Relaxed point defects in MgGa2SnAs4 (I-42m)

Each is one defect in a periodic cell, named by the atoms that it adds and removes. Nearby atoms may have rearranged, and its site needn't be the most stable one. Unless it was free, the lattice is the bulk crystal's, which may come from another functional.

Mg in place of one As atom (As23Ga12Mg7Sn6, charge -3), relaxed in r2SCAN+rVV10:
48
Lattice="2.9096 -8.7288 -5.8674 2.9096 8.7288 -5.8674 8.7288 -2.9096 5.8674" pbc="T T T"
Ga 8.452 -0.177 -9.112
Ga 5.646 2.585 -9.084
Ga 5.819 -2.855 -8.844
As 4.31 -4.312 -7.584
As 7.269 -1.555 -7.348
As 4.234 1.422 -7.346
Sn 5.556 -6.057 -6.135
Sn 5.775 -0.038 -5.855
Mg 8.75 -2.939 -5.796
Mg 2.948 3.01 -5.827
Mg 3.542 -8.113 -5.107
As 7.166 -4.482 -4.454
As 4.451 4.496 -4.362
As 13.241 -4.161 -4.348
As 4.269 -1.533 -4.318
As 10.213 -1.452 -4.285
As 7.309 1.462 -4.336
Mg 5.392 -6.249 -3.326
Ga 8.584 -5.934 -2.962
Ga 5.734 -3.038 -2.975
Ga 2.848 -0.004 -2.952
Ga 5.872 2.988 -3.002
Ga 11.606 -2.974 -2.903
Ga 8.729 -0.015 -2.929
As 4.429 1.469 -1.712
As 7.096 -7.415 -1.634
As 4.245 -4.521 -1.632
As 10.108 -4.496 -1.605
As 7.189 -1.5 -1.619
As 10.192 1.487 -1.536
As 7.307 4.402 -1.533
As 1.264 -1.078 -1.361
As 10.559 -10.393 -1.33
Sn 8.844 -8.722 -0.056
Mg 5.836 -5.819 -0.061
Sn 3.014 -2.704 -0.104
Mg 11.569 -5.942 -0.015
Sn 8.714 -2.928 -0.049
Mg 5.756 -0.009 -0.047
Sn 8.785 2.972 0.074
As 10.193 -1.42 1.487
As 7.235 1.413 1.536
As 7.258 -4.388 1.551
As 10.129 -7.215 1.705
As 4.515 -1.467 1.695
Ga 8.677 -0.079 2.926
Ga 8.75 -5.671 3.045
Ga 5.999 -2.887 3.06

Mg in place of one As atom (As23Ga12Mg7Sn6, charge +2, atomic moments summing to 0.5 μB), relaxed in r2SCAN+rVV10:
48
Lattice="2.9096 -8.7288 -5.8674 2.9096 8.7288 -5.8674 8.7288 -2.9096 5.8674" pbc="T T T"
Ga 5.798 -2.892 -8.882
Ga 8.907 -0.349 -8.582
Ga 5.474 3.093 -8.563
As 4.329 -4.326 -7.554
As 7.235 -1.563 -7.365
As 4.276 1.389 -7.394
Sn 5.468 -6.144 -6.108
Mg 8.642 -3.063 -5.795
Sn 11.634 -0.087 -5.776
Sn 5.832 0.007 -5.829
Mg 8.759 2.915 -5.815
Sn 5.809 5.885 -5.808
Mg 3.236 -8.4 -5.717
As 7.046 -4.603 -4.396
As 13.236 -4.19 -4.362
As 4.302 -1.511 -4.388
As 10.086 -1.526 -4.278
As 7.302 1.482 -4.292
As 4.374 4.367 -4.311
Mg 5.366 -6.299 -3.17
Ga 8.735 -5.863 -3.037
Ga 11.599 -2.973 -2.974
Ga 5.799 -2.911 -3.038
Ga 2.945 -0.005 -3.002
Ga 8.713 0.006 -2.916
Ga 5.858 2.96 -2.944
As 4.395 1.453 -1.667
As 7.305 -7.309 -1.556
As 10.141 -4.434 -1.615
As 4.357 -4.349 -1.558
As 7.223 -1.484 -1.617
As 10.217 1.452 -1.569
As 10.292 -10.151 -1.503
As 1.481 -1.344 -1.516
As 7.275 4.422 -1.548
Mg 11.627 -5.869 -0.102
Mg 5.838 0.058 -0.107
Sn 8.731 -2.904 -0.048
Mg 11.618 0.026 0.025
Sn 8.824 3.001 -0.029
As 7.298 1.48 1.449
As 10.181 -1.452 1.539
As 4.515 -1.433 1.55
As 10.149 -7.183 1.564
As 7.282 -4.344 1.574
Ga 8.7 0.041 2.852
Ga 8.714 -5.728 3.01
Ga 5.911 -2.904 3.022

Mg in place of one As atom (As23Ga12Mg7Sn6, charge +4, atomic moments summing to 0.5 μB), relaxed in r2SCAN+rVV10:
48
Lattice="2.9096 -8.7288 -5.8674 2.9096 8.7288 -5.8674 8.7288 -2.9096 5.8674" pbc="T T T"
Mg 6.276 0.387 -9.018
Ga 5.96 -2.94 -8.792
Ga 5.53 3.346 -8.531
As 4.862 -4.876 -7.572
As 4.408 1.45 -7.448
As 7.347 -1.448 -7.337
Mg 3.138 -3.042 -6.027
Sn 11.628 -0.058 -5.882
Mg 8.708 2.869 -5.855
Mg 2.959 3.022 -5.881
Mg 8.654 -3.084 -5.76
Sn 5.869 0.042 -5.708
Sn 5.329 -6.355 -5.176
As 4.467 4.459 -4.382
As 7.108 -4.555 -4.302
As 4.32 -1.481 -4.337
As 10.115 -1.485 -4.318
As 13.202 -4.304 -4.219
As 7.286 1.548 -4.177
Ga 2.851 0.099 -3.079
Ga 8.765 -5.803 -2.98
Ga 5.857 -2.887 -2.999
Ga 11.563 -2.898 -2.954
Ga 8.773 0.038 -2.917
Ga 5.872 3.104 -2.903
Ga 6.107 -8.854 -2.809
As 10.254 -10.089 -1.652
As 1.539 -1.418 -1.677
As 10.317 1.502 -1.651
As 3.823 2.015 -1.711
As 10.259 -4.446 -1.589
As 4.455 -4.324 -1.55
As 7.233 -1.385 -1.631
As 7.339 4.554 -1.568
As 7.33 -7.219 -1.538
Mg 5.83 0.265 -0.151
Sn 8.694 -2.938 -0.128
Sn 8.835 2.99 -0.127
Sn 3.002 -2.787 -0.046
As 10.186 -1.456 1.332
As 10.224 -7.205 1.407
As 4.523 -1.315 1.441
As 7.258 -4.356 1.484
As 7.373 1.552 1.485
Ga 8.776 -5.729 2.815
Ga 5.924 -2.826 2.85
Ga 8.816 -0.021 2.75
Mg 8.598 -3.069 5.544

Mg in place of one As atom (As23Ga12Mg7Sn6, charge -2, atomic moments summing to 0.5 μB), loosely relaxed in r2SCAN+rVV10:
48
Lattice="2.9096 -8.7288 -5.8674 2.9096 8.7288 -5.8674 8.7288 -2.9096 5.8674" pbc="T T T"
Ga 8.467 -0.184 -9.104
Ga 5.641 2.61 -9.063
Ga 5.826 -2.838 -8.848
As 4.323 -4.291 -7.586
As 7.284 -1.552 -7.354
As 4.23 1.437 -7.349
Sn 5.529 -6.084 -6.174
Sn 5.787 -0.026 -5.874
Mg 8.699 -2.991 -5.796
Mg 2.917 2.976 -5.801
Mg 3.524 -8.131 -5.185
As 7.112 -4.533 -4.432
As 13.253 -4.146 -4.351
As 7.325 1.463 -4.352
As 4.291 -1.532 -4.346
As 10.159 -1.494 -4.274
As 4.429 4.451 -4.333
Mg 5.351 -6.283 -3.34
Ga 8.618 -5.916 -2.966
Ga 5.752 -3 -2.977
Ga 2.897 -0.023 -2.959
Ga 5.897 2.97 -3.003
Ga 11.618 -2.968 -2.904
Ga 8.723 -0.006 -2.926
As 7.136 -7.409 -1.65
As 4.444 1.47 -1.713
As 4.252 -4.476 -1.639
As 10.118 -4.476 -1.603
As 7.206 -1.489 -1.605
As 10.203 1.473 -1.531
As 7.303 4.409 -1.534
As 1.381 -1.187 -1.366
As 10.441 -10.27 -1.335
Mg 5.852 -5.804 -0.06
Mg 5.778 0.014 -0.056
Sn 8.748 -8.72 0.014
Mg 11.58 -5.929 -0.033
Sn 8.722 -2.922 -0.032
Sn 3.016 -2.79 -0.027
Sn 8.808 2.993 0.052
As 10.174 -1.434 1.544
As 7.251 1.449 1.512
As 7.27 -4.38 1.579
As 10.127 -7.213 1.669
As 4.523 -1.454 1.661
Ga 8.663 -0.021 2.931
Ga 8.757 -5.696 3.051
Ga 5.974 -2.879 3.056

Sn in place of one Ga atom (As24Ga11Mg6Sn7, charge -1), relaxed in r2SCAN+rVV10:
48
Lattice="2.9096 -8.7288 -5.8674 2.9096 8.7288 -5.8674 8.7288 -2.9096 5.8674" pbc="T T T"
Sn 5.732 2.883 -8.879
Ga 5.805 -2.927 -8.796
Ga 8.76 -0.087 -8.824
As 4.342 -4.367 -7.427
As 7.288 -1.492 -7.421
As 4.217 1.341 -7.281
Sn 5.882 -5.821 -5.923
Mg 2.952 -2.854 -5.909
Mg 8.755 -2.893 -5.854
Sn 5.829 -0.049 -5.83
Mg 8.779 2.884 -5.836
As 4.508 -7.386 -4.381
As 7.303 -4.337 -4.31
As 13.127 -4.34 -4.298
As 10.188 -1.443 -4.288
As 7.317 1.458 -4.313
As 4.369 4.362 -4.284
As 4.362 -1.502 -4.248
Ga 8.699 -5.846 -2.96
Ga 11.59 -2.962 -2.953
Ga 5.846 2.898 -2.963
Ga 5.838 -2.931 -2.916
Ga 2.91 -0.01 -2.934
Ga 8.725 -0.009 -2.926
Ga 8.717 5.816 -2.934
As 7.205 -7.256 -1.611
As 10.166 -4.408 -1.574
As 1.431 -1.433 -1.562
As 4.429 1.429 -1.596
As 10.205 1.448 -1.567
As 7.252 4.383 -1.557
As 10.19 -10.193 -1.541
As 4.45 -4.351 -1.463
As 7.27 -1.436 -1.545
Sn 8.685 -8.692 -0.052
Sn 2.908 -2.884 0.007
Sn 8.745 -2.909 -0.007
Mg 0.007 0.003 -0.012
Mg 5.836 0.009 0.001
Mg 11.614 0.04 0.044
Sn 8.737 2.921 -0.005
As 10.052 -7.052 1.436
As 7.241 -4.327 1.571
As 4.424 -1.451 1.56
As 10.205 -1.442 1.577
As 7.273 1.442 1.571
Ga 8.663 -5.753 2.929
Ga 8.712 -0.026 2.93

Ga in place of one Mg atom (As48Ga25Mg11Sn12, charge +1), relaxed in r2SCAN+rVV10:
96
Lattice="-8.7288 -8.7288 -5.8674 8.7288 -8.7288 -5.8674 5.8192 -5.8192 11.7349" pbc="T T T"
As 1.397 -16.064 -10.238
Ga -0.029 -14.553 -8.818
As 1.479 -13.133 -7.457
As 1.478 -18.928 -7.425
As -1.475 -15.975 -7.427
As -4.372 -13.078 -7.435
Sn 0.008 -17.445 -5.857
Mg -2.924 -14.526 -5.875
Mg 2.93 -14.529 -5.863
Sn 0.004 -11.654 -5.878
Sn 5.83 -11.632 -5.904
Mg 2.901 -8.729 -5.868
Sn -5.819 -11.629 -5.825
As 7.342 -10.119 -4.371
As 4.346 -18.953 -4.278
As 1.492 -15.974 -4.305
As -1.469 -13.119 -4.31
As 4.38 -13.08 -4.301
As -4.321 -10.161 -4.304
As 1.472 -10.174 -4.315
As -1.464 -7.286 -4.303
As 4.332 -7.286 -4.301
Ga 8.771 -11.629 -2.95
Ga 2.92 -17.452 -2.928
Ga 0.008 -14.547 -2.936
Ga 5.827 -14.542 -2.928
Ga -2.893 -11.648 -2.93
Ga 2.913 -11.631 -2.937
Ga -5.822 -8.762 -2.949
Ga 0.003 -8.732 -2.939
Ga 5.831 -8.693 -2.949
Ga -2.916 -5.837 -2.934
Ga 2.897 -5.809 -2.925
As 1.469 -18.917 -1.565
As -1.418 -16.027 -1.564
As 4.379 -16.007 -1.556
As -4.373 -13.078 -1.564
As 1.441 -13.069 -1.57
As 7.272 -13.049 -1.582
As -1.433 -10.201 -1.565
As 4.416 -10.203 -1.591
As -4.406 -7.265 -1.575
As 1.443 -7.265 -1.566
As -1.432 -4.398 -1.57
As 4.429 -21.879 -1.5
Sn 2.921 -20.368 0.039
Mg 0.021 -17.468 -0.004
Mg 5.827 -17.438 -0.001
Sn 2.897 -14.539 0.015
Sn 8.755 -14.524 0
Mg -5.806 -11.645 0.005
Mg 0.012 -11.631 -0.003
Mg 5.832 -11.634 -0.003
Sn -2.923 -8.747 0.002
Sn 2.938 -8.729 -0.012
Mg 0.002 -5.836 -0.002
As 4.386 -18.87 1.566
As 1.411 -16.014 1.583
As 7.262 -15.993 1.553
As -1.432 -13.076 1.554
As 4.388 -13.068 1.558
As 10.233 -13.067 1.589
As 1.454 -10.195 1.551
As 7.267 -10.2 1.564
As -1.452 -7.258 1.555
As 4.399 -7.255 1.555
As 1.441 -4.401 1.563
Ga 8.714 -17.456 2.916
Ga 2.903 -17.437 2.939
Ga 11.652 -14.58 2.948
Ga 5.824 -14.534 2.937
Ga -2.871 -11.647 2.944
Ga 2.928 -11.623 2.924
Ga 8.734 -11.639 2.938
Ga 0.013 -8.716 2.914
Ga 5.829 -8.726 2.934
Ga 2.928 -5.83 2.935
Ga -0.006 -14.513 2.951
As 4.358 -15.984 4.299
As 10.151 -15.987 4.297
As 1.497 -13.108 4.298
As 7.293 -13.095 4.314
As 4.352 -10.153 4.306
As -1.466 -10.146 4.295
As 1.48 -7.289 4.301
As -1.512 -15.942 4.37
Sn -0.002 -11.644 5.828
Ga -2.906 -14.545 5.866
Mg 2.931 -14.544 5.865
Sn 5.823 -11.614 5.883
Mg 2.889 -8.749 5.871
Sn 5.828 -5.83 5.863
As 1.445 -10.198 7.435
As 7.3 -10.133 7.45
As 4.341 -7.299 7.423
Ga 5.792 -8.718 8.812

Sn in place of one Ga atom (As48Ga23Mg12Sn13, charge +1), relaxed in r2SCAN+rVV10:
96
Lattice="-8.7288 -8.7288 -5.8674 8.7288 -8.7288 -5.8674 5.8192 -5.8192 11.7349" pbc="T T T"
As 1.524 -16.112 -10.258
Sn 0.002 -14.551 -8.803
As 1.564 -13.028 -7.349
Sn 5.823 -11.647 -5.871
Mg 2.906 -8.732 -5.867
Mg 2.944 -14.586 -5.83
Sn -0.022 -11.601 -5.827
As 4.342 -18.928 -4.308
As 1.467 -15.988 -4.294
As -1.467 -13.115 -4.292
As 4.35 -13.104 -4.298
As -4.327 -10.182 -4.314
As 1.478 -10.151 -4.288
As 7.293 -10.174 -4.305
As -1.472 -7.295 -4.305
As 4.338 -7.292 -4.299
Ga 5.778 -8.779 -2.961
Ga 2.914 -17.462 -2.931
Ga -0.003 -14.554 -2.919
Ga 5.822 -14.546 -2.935
Ga -2.907 -11.644 -2.92
Ga 2.899 -11.648 -2.928
Ga 8.726 -11.648 -2.932
Ga -5.768 -8.77 -2.909
Ga -0.004 -8.72 -2.924
Ga -2.899 -5.823 -2.934
Ga 2.895 -5.817 -2.933
As 4.388 -21.833 -1.578
As 4.379 -16.015 -1.57
As 1.431 -13.08 -1.561
As 7.257 -13.079 -1.564
As -1.435 -10.201 -1.562
As 4.367 -10.218 -1.555
As 10.205 -10.211 -1.57
As -4.372 -7.257 -1.565
As 1.436 -7.253 -1.559
As -1.432 -4.386 -1.567
As 4.375 -4.386 -1.566
As 7.168 -7.342 -1.48
Mg 5.856 -17.427 -0.036
Sn 2.912 -14.545 0.002
Sn 8.736 -14.546 -0.003
Mg 0.001 -11.637 0.001
Mg 5.82 -11.649 -0.004
Sn 8.752 -8.774 0.039
Sn -2.902 -8.731 0.007
Sn 2.904 -8.727 0.005
Mg 0 -5.819 0.002
Mg 5.785 -5.789 0.038
Sn 2.903 -2.914 0.007
As 4.298 -18.806 1.478
As 1.419 -16.008 1.554
As 7.257 -16.014 1.562
As -1.441 -13.072 1.556
As 4.387 -13.077 1.56
As 10.199 -13.072 1.562
As 1.434 -10.203 1.562
As 7.238 -10.216 1.574
As -1.436 -7.252 1.562
As 4.375 -7.261 1.571
As 1.433 -4.385 1.565
Ga 8.772 -17.411 2.902
Ga -0.011 -14.539 2.929
Ga 5.822 -14.54 2.933
Ga 11.643 -14.543 2.922
Ga -2.909 -11.633 2.918
Ga 2.917 -11.634 2.923
Ga 8.718 -11.648 2.934
Ga 0.006 -8.722 2.926
Ga 5.813 -8.728 2.941
Ga 2.904 -5.819 2.937
Ga 2.861 -17.417 2.961
As 4.347 -15.98 4.298
As 10.182 -15.969 4.309
As 1.489 -13.119 4.285
As 7.292 -13.117 4.309
As -1.469 -10.168 4.288
As 4.345 -10.171 4.304
As 10.149 -10.161 4.291
As 1.475 -7.295 4.305
As 7.288 -7.295 4.307
As 4.344 -4.351 4.303
Sn 11.601 -11.665 5.831
Sn 0.041 -11.615 5.829
Mg 2.913 -14.543 5.869
Sn 5.818 -11.641 5.87
Mg 2.916 -8.728 5.863
Mg 8.721 -8.733 5.869
Sn 5.816 -5.821 5.869
Mg 2.914 -2.917 5.869
As 1.483 -10.168 7.432
As 7.289 -10.166 7.427
As 4.345 -7.293 7.429
Ga 5.817 -8.731 8.795
As 7.262 -7.265 10.161
Mg 5.787 -5.856 11.696

Mg in place of one Ga atom (As48Ga23Mg13Sn12, charge -1), relaxed in r2SCAN+rVV10:
96
Lattice="-8.7288 -8.7288 -5.8674 8.7288 -8.7288 -5.8674 5.8192 -5.8192 11.7349" pbc="T T T"
As 1.507 -16.083 -10.209
Mg -0.002 -14.548 -8.796
As 1.476 -18.928 -7.432
As -4.343 -13.106 -7.436
As 1.537 -13.035 -7.39
Mg 2.912 -14.526 -5.867
Sn 0.026 -11.619 -5.868
Sn 5.82 -11.63 -5.86
Mg -8.71 -8.733 -5.864
Mg -2.91 -8.733 -5.871
Mg 2.912 -8.731 -5.852
As 4.338 -18.929 -4.3
As 1.46 -15.993 -4.328
As -1.458 -13.12 -4.328
As 4.347 -13.107 -4.296
As -4.313 -10.203 -4.308
As 7.284 -10.157 -4.298
As 1.458 -10.141 -4.282
As -1.485 -7.291 -4.295
As 4.345 -7.293 -4.301
Ga -0.006 -14.56 -2.951
Ga -5.796 -8.76 -2.973
Ga 2.889 -17.454 -2.943
Ga 5.817 -14.536 -2.932
Ga -2.884 -11.664 -2.943
Ga 2.876 -11.65 -2.934
Ga 8.729 -11.627 -2.931
Ga 5.79 -8.751 -2.899
Ga -0.005 -8.714 -2.915
Ga -2.925 -5.815 -2.928
Ga 2.915 -5.82 -2.932
As 4.375 -16.011 -1.582
As -4.382 -13.073 -1.563
As 1.415 -13.091 -1.566
As 7.265 -13.076 -1.562
As -1.441 -10.201 -1.557
As 4.341 -10.233 -1.565
As -4.396 -7.265 -1.568
As -1.441 -4.383 -1.562
As 4.387 -21.813 -1.538
As 7.189 -7.33 -1.523
As 1.432 -7.24 -1.55
Sn 2.89 -20.327 0.008
Mg 5.79 -17.449 0.002
Sn 2.901 -14.551 0
Sn 8.723 -14.551 0.018
Mg -0.004 -11.64 0.003
Mg 5.814 -11.642 -0.012
Mg 11.633 -11.635 -0.002
Sn -2.922 -8.725 0.004
Sn 2.904 -8.726 0.004
Sn 8.691 -8.749 0.002
Mg -0.008 -5.814 0.012
Mg 5.809 -5.845 -0.002
Sn 2.911 -2.914 -0.003
As 4.31 -18.828 1.529
As 4.39 -13.08 1.549
As 1.394 -15.99 1.559
As 7.257 -16.03 1.572
As -1.456 -13.058 1.566
As 10.201 -13.068 1.566
As 1.432 -10.2 1.564
As 7.237 -10.226 1.576
As -1.441 -7.259 1.57
As 4.365 -7.252 1.577
As 1.432 -4.378 1.566
Ga 2.879 -17.429 2.898
Ga 5.811 -14.561 2.935
Ga -0.019 -14.527 2.935
Ga 11.66 -14.513 2.947
Ga 2.917 -11.644 2.919
Ga 8.708 -11.648 2.937
Ga -0.007 -8.735 2.947
Ga 5.809 -8.733 2.936
Ga 2.897 -5.818 2.942
Ga 8.757 -17.429 2.974
Ga -2.915 -11.621 2.951
As 4.334 -15.988 4.3
As 10.199 -15.945 4.307
As 1.49 -13.107 4.286
As 7.286 -13.13 4.31
As -1.468 -10.166 4.327
As 4.339 -10.172 4.306
As 10.135 -10.169 4.285
As 1.467 -7.291 4.313
As 7.285 -7.293 4.3
Sn 0.016 -11.668 5.873
Sn 5.814 -11.65 5.87
Mg 2.904 -8.734 5.876
Mg 8.719 -8.729 5.864
Sn 5.816 -5.82 5.871
As 1.467 -10.159 7.436
As 7.286 -10.174 7.425
As 4.338 -7.285 7.434
Ga 5.815 -8.733 8.794
As 7.246 -7.265 10.159

Ga in place of one Sn atom (As48Ga25Mg12Sn11, charge -1), relaxed in r2SCAN+rVV10:
96
Lattice="-8.7288 -8.7288 -5.8674 8.7288 -8.7288 -5.8674 5.8192 -5.8192 11.7349" pbc="T T T"
As 1.434 -16.027 -10.153
Ga -0.029 -14.592 -8.753
As -4.34 -13.115 -7.424
As 1.475 -13.119 -7.431
Mg -2.878 -14.578 -5.892
Sn 0.001 -11.645 -5.865
Sn 5.824 -11.633 -5.852
Mg -2.917 -8.735 -5.857
Mg 8.728 -8.73 -5.856
Mg 2.881 -14.578 -5.842
As 1.394 -16.062 -4.399
As 4.337 -18.932 -4.308
As -1.474 -13.117 -4.305
As 4.338 -13.116 -4.309
As -4.36 -10.158 -4.286
As 1.475 -10.159 -4.312
As 7.293 -10.161 -4.289
As -1.473 -7.287 -4.308
As 4.362 -7.297 -4.29
Ga 2.865 -17.429 -2.983
Ga 0.029 -14.59 -2.982
Ga 5.815 -14.545 -2.929
Ga -2.909 -11.641 -2.936
Ga 2.911 -11.636 -2.932
Ga 8.758 -11.595 -2.886
Ga -5.862 -8.762 -2.883
Ga 0 -8.726 -2.935
Ga 5.862 -8.695 -2.885
Ga -2.916 -5.821 -2.929
Ga 2.915 -5.819 -2.933
As 4.37 -16.032 -1.58
As 1.431 -13.09 -1.584
As 7.253 -13.069 -1.566
As -1.435 -10.2 -1.562
As 4.391 -10.204 -1.565
As -4.39 -7.255 -1.563
As 1.437 -7.254 -1.559
As -1.437 -4.382 -1.56
As 10.12 -10.124 -1.467
As 7.337 -7.335 -1.469
Sn 2.904 -20.357 0.003
Mg 0.003 -17.459 -0.014
Mg 5.805 -17.462 0
Sn 2.913 -14.546 -0.009
Sn 8.728 -14.54 0
Mg 0.006 -11.651 -0.01
Mg 5.85 -11.611 0.024
Mg 11.611 -11.612 -0.027
Sn -2.916 -8.729 0.002
Sn 2.922 -8.729 0.002
Ga 8.729 -8.728 0.004
Mg 0.006 -5.811 0.011
Sn 2.915 -2.914 0.013
As 7.335 -10.124 1.467
As 4.391 -18.908 1.578
As 1.437 -16.02 1.559
As 7.252 -16.021 1.557
As -1.44 -13.076 1.56
As 4.387 -13.069 1.554
As 10.202 -13.067 1.559
As 1.434 -10.203 1.556
As -1.438 -7.255 1.561
As 4.392 -7.254 1.561
As 1.429 -4.368 1.581
Ga 2.911 -17.459 2.932
Ga 8.722 -17.459 2.936
Ga -0.001 -14.548 2.934
Ga 5.819 -14.543 2.934
Ga 11.632 -14.541 2.932
Ga -2.918 -11.634 2.931
Ga 2.911 -11.637 2.931
Ga 8.7 -11.596 2.883
Ga 5.863 -8.76 2.884
Ga -0.001 -8.729 2.934
Ga 2.914 -5.819 2.928
As 4.346 -15.982 4.307
As 10.165 -15.986 4.306
As 1.474 -13.111 4.307
As 7.306 -13.099 4.287
As 13.112 -13.112 4.308
As -1.474 -10.168 4.307
As 4.361 -10.16 4.284
As 10.165 -10.167 4.287
As 1.475 -7.293 4.305
As 7.296 -7.296 4.285
As 4.342 -4.342 4.307
Mg 8.736 -14.533 5.868
Sn -0.008 -11.648 5.882
Sn 5.824 -11.638 5.858
Mg 2.92 -8.736 5.858
Sn 5.826 -5.827 5.856
As 1.474 -10.161 7.426
As 7.295 -10.164 7.426
As 4.345 -7.29 7.428
Ga 5.818 -8.729 8.8
As 7.257 -7.258 10.175
